Relaxed surfaces of Ba4Nb2O9 (P-62m)

Miller indices refer to the conventional cell with roughly a = 10.2 Å, c = 8.5 Å. A slab's termination, or an adsorbate's site, needn't be the most stable one. Unless it was free, the lattice is the bulk crystal's, which may come from another functional.

A (11-22) slab (48 Ba, 24 Nb and 108 O atoms), relaxed in r2SCAN with the first 66 atoms held:
180
Lattice="13.3455 0 0 0 17.8576 0 0 0 28.8928" pbc="T T F"
Ba 0.166 0 12.742
Nb 11.073 8.929 12.747
Ba 6.792 3.165 12.78
Nb 4.408 5.953 12.757
Nb 4.408 11.905 12.757
Ba 6.792 14.693 12.78
O 6.603 6.072 12.935
Ba 13.315 6.099 12.903
O 13.284 8.929 12.929
O 6.603 11.786 12.935
Ba 13.315 11.758 12.903
Ba 6.54 8.929 12.988
O 2.597 5.824 13.179
O 9.251 8.929 13.169
O 2.597 12.034 13.179
Ba 9.305 0 13.319
Ba 9.317 5.961 13.31
Ba 9.317 11.897 13.31
Ba 2.779 2.968 13.474
O 9.571 3.105 13.545
Ba 2.768 8.929 13.483
O 9.571 14.752 13.545
Ba 2.779 14.89 13.474
O 2.904 0 13.566
O 4.849 4.522 14.377
O 11.438 7.549 14.446
O 11.438 10.309 14.446
O 4.849 13.335 14.377
O 4.689 7.264 14.508
O 4.689 10.594 14.508
O 7.209 1.451 14.847
O 0.633 4.355 14.794
O 0.633 13.502 14.794
O 7.209 16.407 14.847
O 0.46 1.468 14.936
O 0.46 16.389 14.936
Nb 6.353 5.953 15.124
Nb 13.034 8.929 15.133
Nb 6.353 11.905 15.124
O 7.606 4.573 15.16
O 0.863 7.478 15.244
O 0.863 10.379 15.244
O 7.606 13.284 15.16
O 7.433 7.461 15.302
O 7.433 10.397 15.302
Nb 7.09 0 16.021
Nb 0.425 2.976 16.03
Ba 9.529 8.929 16.015
Nb 0.425 14.881 16.03
Ba 2.809 5.764 16.053
Ba 2.809 12.094 16.053
O 9.302 0 16.202
Ba 9.333 2.829 16.176
O 2.621 2.857 16.209
O 2.621 15 16.209
Ba 9.333 15.028 16.176
Ba 2.557 0 16.261
O 5.268 0 16.442
O 11.96 3.105 16.453
O 11.96 14.752 16.453
Ba 5.334 2.968 16.583
Ba 5.323 8.929 16.592
Ba 5.334 14.89 16.583
Ba 12.142 5.961 16.747
Ba 12.142 11.897 16.747
Ba 12.131 0 16.757
O 8.444 1.471 8.49
O 1.837 1.586 8.501
O 8.412 4.598 8.514
O 8.403 13.235 8.499
O 1.822 16.321 8.516
O 8.463 16.36 8.477
O 3.133 11.313 8.73
O 9.984 8.594 8.828
O 0.031 5.533 8.896
O 3.266 5.636 8.861
O 13.27 11.447 8.901
O 6.703 8.599 9.041
Nb 1.798 0.036 9.494
Nb 8.385 3.008 9.478
Nb 8.403 14.829 9.461
Ba 10.384 0.011 9.643
Ba 10.509 5.761 9.559
Ba 3.827 8.883 9.619
Ba 10.492 12.055 9.582
Ba 3.865 2.857 9.706
Nb 1.606 11.71 9.68
Ba 3.824 15.057 9.738
Ba 13.182 2.78 9.81
O 10.505 2.917 9.769
Nb 1.665 5.759 9.758
Nb 8.412 8.771 9.784
Ba 12.836 8.916 9.834
O 10.514 14.828 9.757
O 3.919 17.825 9.83
O 13.265 0.028 9.911
Ba 6.472 5.796 9.899
Ba 13.228 15.185 9.893
Ba 6.77 17.855 9.881
O 6.539 2.987 9.952
Ba 6.542 12.074 9.971
O 6.56 14.85 9.963
O 1.55 7.446 10.548
O 1.624 13.392 10.5
O 8.39 10.425 10.654
O 8.393 7.296 10.902
O 1.539 10.35 10.925
O 1.587 4.341 10.97
O 8.776 4.296 11.234
O 8.744 13.481 11.242
O 2.113 1.303 11.277
O 8.701 1.575 11.319
O 8.767 16.217 11.298
O 2.071 16.449 11.313
O 4.621 4.548 11.599
O 11.291 7.479 11.612
O 11.276 10.347 11.576
O 4.607 13.298 11.579
O 4.509 7.485 11.698
O 4.541 10.386 11.682
Nb 10.335 2.978 11.826
Nb 10.338 14.837 11.815
O 11.533 4.451 11.903
O 11.476 13.307 11.915
Nb 3.718 17.854 11.876
O 11.545 16.259 12.023
O 4.814 1.502 12.126
O 11.414 1.452 12.096
O 4.781 16.308 12.128
O 5.531 5.741 16.88
O 12.159 8.967 16.905
O 5.49 11.997 16.873
O 0.842 4.374 17.728
O 0.894 13.477 17.71
O 7.429 1.407 17.791
O 0.711 1.6 17.84
O 0.708 16.252 17.842
O 7.436 16.515 17.808
O 9.919 4.842 17.878
O 9.956 12.674 17.88
O 3.259 7.983 18.009
Nb 8.979 0.019 18.414
Nb 2.309 3.041 18.442
Nb 2.352 14.837 18.421
O 10.161 1.482 18.642
O 3.583 13.467 18.617
O 3.488 1.552 18.704
O 3.452 4.488 18.712
O 3.465 16.373 18.698
O 10.162 16.418 18.69
O 9.781 7.628 19.025
Ba 5.547 0.016 19.077
Ba 12.163 3.158 19.176
O 6.011 8.97 19.175
Ba 12.211 14.694 19.152
Ba 5.447 6.278 19.27
Ba 5.659 11.597 19.291
Ba 11.888 9.021 19.447
O 12.051 11.794 19.422
Nb 9.947 5.75 19.461
O 11.98 6.045 19.468
Ba 1.576 0.018 19.703
Nb 2.947 8.705 19.68
Nb 9.901 12.197 19.675
O 1.11 8.598 19.926
O 3.296 10.544 19.937
O 8.02 12.715 19.912
Ba 1.245 5.819 20.037
Ba 1.244 12.073 19.991
O 8.129 0.074 20.123
Ba 8.348 2.902 20.118
O 1.399 3.01 20.099
O 8.074 5.709 20.078
O 1.447 14.783 20.089
O 9.719 10.402 20.231
Ba 8.422 15.146 20.346
Ba 8.001 8.574 20.471
O 10.28 4.202 20.638
O 10.391 13.739 20.708
O 3.514 7.34 20.795

A (10-10) slab (24 Ba, 12 Nb and 54 O atoms), relaxed in r2SCAN with the first 54 atoms held:
90
Lattice="8.4737 0 0 0 10.3101 0 0 0 33.542" pbc="T T F"
Ba 0 1.501 12.307
Ba 4.237 1.888 12.307
O 1.862 3.48 12.307
O 6.612 3.48 12.307
Nb 2.693 5.155 12.307
Nb 5.781 5.155 12.307
O 4.237 6.749 12.307
Ba 2.012 8.582 12.307
Ba 6.462 8.582 12.307
O 4.237 4.358 13.687
O 2.355 0.722 13.775
O 6.119 0.722 13.775
O 1.862 5.993 13.757
O 6.612 5.993 13.757
O 0 9.416 13.972
Ba 4.237 6.789 15.136
O 0 1.583 15.164
Nb 1.532 0 15.283
Nb 6.942 0 15.283
Ba 2.012 3.441 15.275
Ba 6.462 3.441 15.275
O 2.355 8.643 15.412
O 6.119 8.643 15.412
Ba 0 6.982 15.471
O 2.355 0.945 16.662
O 6.119 0.945 16.662
O 0 9.622 16.713
O 0 4.467 16.829
O 2.355 6.1 16.88
O 6.119 6.1 16.88
Ba 0 1.827 18.071
O 2.355 3.488 18.13
O 6.119 3.488 18.13
Nb 1.532 5.155 18.259
Nb 6.942 5.155 18.259
Ba 2.012 8.597 18.267
Ba 6.462 8.597 18.267
Ba 4.237 1.634 18.406
O 0 6.738 18.378
O 0 4.26 19.57
O 1.862 0.838 19.785
O 6.612 0.838 19.785
O 2.355 5.877 19.767
O 6.119 5.877 19.767
O 4.237 9.513 19.855
Nb 2.693 0 21.235
Nb 5.781 0 21.235
O 4.237 1.594 21.235
Ba 2.012 3.427 21.235
Ba 6.462 3.427 21.235
Ba 0 6.656 21.235
Ba 4.237 7.043 21.235
O 1.862 8.635 21.235
O 6.612 8.635 21.235
O 2.425 1.123 8.106
O 6.049 1.123 8.106
O 0 9.603 8.224
Nb 1.572 0.004 9.231
Nb 6.902 0.004 9.231
Ba 0 7.272 9.309
O 2.382 8.592 9.385
O 6.092 8.592 9.385
O 0 1.594 9.582
Ba 2.082 3.138 9.567
Ba 6.392 3.138 9.567
Ba 4.237 6.921 9.571
O 2.293 0.794 10.835
O 6.18 0.794 10.835
O 1.906 5.912 10.762
O 6.568 5.912 10.762
O 4.237 4.328 10.933
O 0 9.222 10.873
O 4.237 9.483 22.609
O 0 4.067 22.669
O 2.293 5.949 22.707
O 6.18 5.949 22.707
O 1.906 0.757 22.78
O 6.568 0.757 22.78
Ba 4.237 1.765 23.971
O 0 6.75 23.96
Ba 2.082 8.293 23.975
Ba 6.392 8.293 23.975
Ba 0 2.117 24.233
O 2.382 3.437 24.157
O 6.092 3.437 24.157
Nb 1.572 5.159 24.31
Nb 6.902 5.159 24.31
O 0 4.448 25.318
O 2.425 6.278 25.436
O 6.049 6.278 25.436

A (11-22) slab (48 Ba, 24 Nb and 108 O atoms), relaxed in r2SCAN with the first 71 atoms held:
180
Lattice="13.3455 0 0 0 17.8576 0 0 0 29.0238" pbc="T T F"
O 11.416 1.468 12.097
O 11.416 16.389 12.097
Ba 0.166 0 12.811
Ba 6.792 3.165 12.849
Nb 4.408 5.953 12.826
Nb 11.073 8.929 12.816
Nb 4.408 11.905 12.826
Ba 6.792 14.693 12.849
O 6.603 6.072 13.004
Ba 13.315 6.099 12.972
O 13.284 8.929 12.998
O 6.603 11.786 13.004
Ba 13.315 11.758 12.972
Ba 6.54 8.929 13.057
O 2.597 5.824 13.248
O 9.251 8.929 13.238
O 2.597 12.034 13.248
Ba 9.305 0 13.388
Ba 9.317 5.961 13.379
Ba 9.317 11.897 13.379
Ba 2.779 2.968 13.543
Ba 2.779 14.89 13.543
O 2.904 0 13.635
O 9.571 3.105 13.614
Ba 2.768 8.929 13.552
O 9.571 14.752 13.614
O 4.849 4.522 14.446
O 4.849 13.335 14.446
O 11.438 7.549 14.515
O 11.438 10.309 14.515
O 4.689 7.264 14.577
O 4.689 10.594 14.577
O 7.209 1.451 14.916
O 0.633 4.355 14.863
O 0.633 13.502 14.863
O 7.209 16.407 14.916
O 0.46 1.468 15.005
O 0.46 16.389 15.005
O 7.606 4.573 15.229
Nb 6.353 5.953 15.193
Nb 13.034 8.929 15.202
Nb 6.353 11.905 15.193
O 7.606 13.284 15.229
O 0.863 7.478 15.313
O 0.863 10.379 15.313
O 7.433 7.461 15.371
O 7.433 10.397 15.371
Nb 7.09 0 16.09
Nb 0.425 2.976 16.099
Ba 2.809 5.764 16.122
Ba 9.529 8.929 16.084
Ba 2.809 12.094 16.122
Nb 0.425 14.881 16.099
Ba 9.333 2.829 16.245
Ba 9.333 15.028 16.245
Ba 2.557 0 16.33
O 9.302 0 16.271
O 2.621 2.857 16.278
O 2.621 15 16.278
O 5.268 0 16.511
O 11.96 3.105 16.522
O 11.96 14.752 16.522
Ba 5.334 2.968 16.652
Ba 5.323 8.929 16.661
Ba 5.334 14.89 16.652
Ba 12.131 0 16.825
Ba 12.142 5.961 16.816
Ba 12.142 11.897 16.816
O 5.588 5.824 16.887
O 12.267 8.929 16.908
O 5.588 12.034 16.887
O 8.421 16.363 8.536
O 8.432 1.477 8.552
O 1.823 1.577 8.575
O 8.397 4.609 8.571
O 8.412 13.238 8.583
O 1.818 16.313 8.589
O 3.144 11.333 8.801
O 3.227 5.546 8.905
O 9.984 8.619 8.889
O 0 5.499 8.961
O 13.278 11.474 8.976
O 6.701 8.633 9.12
Nb 8.375 3.019 9.533
Nb 8.387 14.844 9.533
Nb 1.79 0.028 9.567
Ba 10.507 5.769 9.618
Ba 10.376 0.013 9.719
Ba 3.822 8.897 9.689
Ba 10.494 12.072 9.653
Ba 3.856 2.866 9.763
O 10.486 2.938 9.824
Nb 1.639 5.737 9.809
Nb 1.616 11.724 9.753
O 10.502 14.876 9.823
Ba 3.825 15.052 9.806
Ba 13.162 2.769 9.89
Nb 8.416 8.789 9.854
Ba 12.84 8.936 9.914
O 3.911 17.817 9.903
Ba 6.763 0.017 9.959
O 13.26 0.01 9.988
O 6.531 2.991 10.017
Ba 6.482 5.803 9.993
Ba 6.537 12.065 10.032
O 6.547 14.815 10.037
Ba 13.224 15.173 9.963
O 1.557 7.448 10.555
O 1.638 13.402 10.577
O 8.403 10.442 10.727
O 8.399 7.307 10.965
O 1.548 10.358 10.991
O 1.554 4.348 11.054
O 8.757 4.3 11.297
O 8.785 13.482 11.323
O 2.108 1.301 11.352
O 8.692 1.577 11.388
O 8.705 16.208 11.359
O 2.058 16.445 11.393
O 4.6 13.298 11.65
O 4.612 4.54 11.673
O 11.292 7.492 11.666
O 11.27 10.374 11.664
O 4.504 7.48 11.758
O 4.537 10.384 11.752
Nb 10.32 2.987 11.883
Nb 10.33 14.865 11.878
Nb 3.717 17.853 11.943
O 11.509 4.466 11.971
O 11.561 13.412 11.958
O 4.818 1.494 12.199
O 4.773 16.303 12.202
O 0.864 4.364 17.797
O 0.885 13.471 17.784
O 7.417 1.317 17.862
O 0.703 1.589 17.913
O 9.947 5.046 17.896
O 0.72 16.229 17.921
O 7.443 16.387 17.88
O 3.255 8.037 18.057
O 9.928 10.755 18.069
Nb 8.999 0.035 18.496
Nb 2.336 3.055 18.495
Nb 2.356 14.834 18.49
O 3.517 4.465 18.733
O 3.582 13.443 18.653
O 10.284 16.537 18.686
O 3.485 1.533 18.761
O 10.098 1.541 18.783
O 3.479 16.355 18.774
O 9.964 13.68 18.991
Ba 5.545 0.011 19.147
Ba 12.174 3.179 19.223
Ba 12.22 14.753 19.228
Ba 5.59 6.332 19.323
O 6.043 9.016 19.311
Ba 5.586 11.546 19.331
O 11.96 6.064 19.488
Ba 11.836 8.84 19.516
O 12.026 12.026 19.535
Nb 9.848 5.669 19.623
Nb 9.967 11.775 19.583
Nb 2.925 8.682 19.748
Ba 1.589 0.052 19.765
O 7.961 5.195 19.942
O 9.607 7.545 19.863
Ba 8.214 14.905 19.921
O 1.083 8.564 19.983
O 3.274 10.522 20.046
Ba 1.224 5.803 20.113
Ba 1.253 12.079 20.059
O 8.091 12.115 20.141
O 1.426 3.021 20.16
O 1.483 14.747 20.174
O 8.126 17.781 20.183
Ba 8.365 2.771 20.427
O 10.318 4.173 20.754
O 3.503 7.297 20.828
Ba 8.015 9.161 20.809
O 10.195 10.479 20.928

A (10-11) slab (24 Ba, 12 Nb and 54 O atoms), relaxed in r2SCAN with the first 37 atoms held:
90
Lattice="10.3101 0 0 5.1551 12.3096 0 0 0 29.488" pbc="T T F"
Ba 12.024 5.065 12.1
O 6.822 5.202 12.443
O 9.473 11.437 12.395
Ba 3.328 1.652 12.565
O 11.107 7.749 12.621
O 8.727 1.429 12.777
Nb 10.31 9.813 12.791
O 4.21 4.295 13.304
Ba 6.883 10.281 13.285
O 11.985 10.385 13.394
O 9.365 4.137 13.454
O 0.895 0.564 13.598
Ba 8.676 6.697 13.619
Nb 10.31 2.57 13.806
O 4.433 8.98 14.046
Ba 6.869 2.894 14.16
O 1.667 3.23 14.315
O 9.473 9.333 14.392
Ba 13.965 11.666 14.744
O 4.318 1.69 15.096
O 6.822 7.793 15.173
Ba 12.024 8.128 15.328
O 9.588 2.043 15.442
Nb 5.155 8.453 15.682
Ba 3.521 4.326 15.869
O 6.05 10.458 15.89
O 4.21 6.886 16.034
O 6.83 0.638 16.094
Ba 1.728 0.742 16.203
O 9.365 6.728 16.184
Nb 5.155 1.21 16.697
O 13.882 9.594 16.711
O 5.952 3.274 16.867
Ba 8.483 9.371 16.923
O 11.977 5.821 17.045
O 9.473 11.895 17.093
Ba 6.869 5.958 17.388
O 4.094 3.217 8.017
Ba 3.722 5.657 8.776
O 6.816 1.904 8.984
O 9.311 8.203 9.066
Ba 1.916 2.067 9.305
Nb 5.248 2.69 9.417
O 5.986 4.615 9.698
O 4.243 1.096 9.889
O 12.06 7.001 9.91
Ba 8.843 10.808 9.872
O 9.519 1.095 10.036
Ba 7.237 6.976 10.243
Nb 10.437 7.745 10.472
O 3.476 3.888 10.593
Ba 8.493 3.473 10.84
O 11.078 9.697 10.751
O 9.53 6.077 10.88
O 6.834 12.207 10.866
Ba 6.962 0.104 11.072
O 4.59 6.466 11.143
O 5.821 2.732 11.537
Nb 10.318 0.476 11.585
O 11.06 2.562 11.68
O 8.651 8.777 11.666
Nb 5.144 4.718 11.768
Ba 13.547 8.74 11.838
O 14.618 11.134 11.813
O 14.708 12.231 17.541
O 3.437 2.238 17.693
O 11.1 8.424 17.66
O 5.867 8.48 17.713
Nb 10.275 6.269 17.758
Ba 8.31 2.279 17.929
Nb 5.147 10.551 17.944
O 9.725 4.504 18.107
Ba 11.982 10.793 18.45
O 4.222 4.94 18.539
O 6.833 11.113 18.593
O 5.819 1.323 18.683
Ba 3.233 7.552 18.692
O 8.754 7.332 18.782
Nb 5.122 3.303 18.996
Ba 1.884 4.099 19.405
O 6.749 3.959 19.464
O 4.339 9.982 19.472
O 9.427 9.961 19.486
Ba 3.648 0.189 19.647
O 11.19 6.493 19.62
Nb 10.315 8.297 20.068
Ba 7.134 8.836 20.266
O 3.996 2.8 20.392
O 11.949 9.078 20.379
O 9.252 8.12 21.523

A (11-20) slab (24 Ba, 12 Nb and 54 O atoms), relaxed in r2SCAN with the first 39 atoms held:
90
Lattice="8.4737 0 0 0 17.8576 0 0 0 24.5708" pbc="T T F"
O 0 4.407 10.476
O 0 13.451 10.476
O 4.237 7.549 10.585
O 4.237 10.309 10.585
O 0 1.665 10.682
O 0 16.193 10.682
Ba 2.012 0 11.516
Ba 6.462 0 11.516
O 2.355 3.105 11.455
O 6.119 3.105 11.455
Ba 2.012 5.961 11.501
Ba 6.462 5.961 11.501
O 1.862 8.929 11.463
O 6.612 8.929 11.463
Ba 2.012 11.897 11.501
Ba 6.462 11.897 11.501
O 2.355 14.752 11.455
O 6.119 14.752 11.455
Ba 0 3.165 13.116
Ba 4.237 8.929 13.055
Ba 0 14.693 13.116
O 4.237 0 13.349
Ba 4.237 2.829 13.309
Ba 4.237 15.028 13.309
O 0 6.072 13.36
Ba 0 8.929 13.442
O 0 11.786 13.36
O 2.355 4.573 13.998
O 6.119 4.573 13.998
O 2.355 13.284 13.998
O 6.119 13.284 13.998
O 1.862 1.451 14.105
O 6.612 1.451 14.105
O 1.862 16.407 14.105
O 6.612 16.407 14.105
O 2.355 7.461 14.221
O 6.119 7.461 14.221
O 2.355 10.397 14.221
O 6.119 10.397 14.221
Ba 4.237 0 8.119
Ba 0 5.664 8.197
Ba 0 12.193 8.197
Ba 4.237 6.218 8.302
Ba 4.237 11.64 8.302
O 0 2.881 8.375
O 4.237 8.929 8.371
O 0 14.976 8.375
Ba 0 0 8.493
O 2.346 4.478 8.908
O 6.128 4.478 8.908
O 2.346 13.38 8.908
O 6.128 13.38 8.908
O 1.857 7.389 9.013
O 6.617 7.389 9.013
O 1.857 10.468 9.013
O 6.617 10.468 9.013
O 2.385 1.412 9.096
O 6.088 1.412 9.096
O 2.385 16.445 9.096
O 6.088 16.445 9.096
Nb 1.564 2.988 9.741
Nb 6.91 2.988 9.741
Nb 1.564 14.87 9.741
Nb 6.91 14.87 9.741
Nb 2.652 8.929 9.751
Nb 5.822 8.929 9.751
Nb 2.714 0 14.974
Nb 5.76 0 14.974
Nb 1.519 5.933 14.98
Nb 6.955 5.933 14.98
Nb 1.519 11.925 14.98
Nb 6.955 11.925 14.98
O 0 4.432 15.555
O 0 13.425 15.555
O 4.237 1.47 15.652
O 4.237 16.388 15.652
O 0 7.335 15.784
O 0 10.522 15.784
Ba 2.089 2.97 16.372
Ba 6.385 2.97 16.372
Ba 1.96 8.929 16.397
Ba 6.514 8.929 16.397
Ba 2.089 14.888 16.372
Ba 6.385 14.888 16.372
O 1.915 0 16.615
O 6.559 0 16.615
O 2.315 5.711 16.613
O 6.159 5.711 16.613
O 2.315 12.147 16.613
O 6.159 12.147 16.613
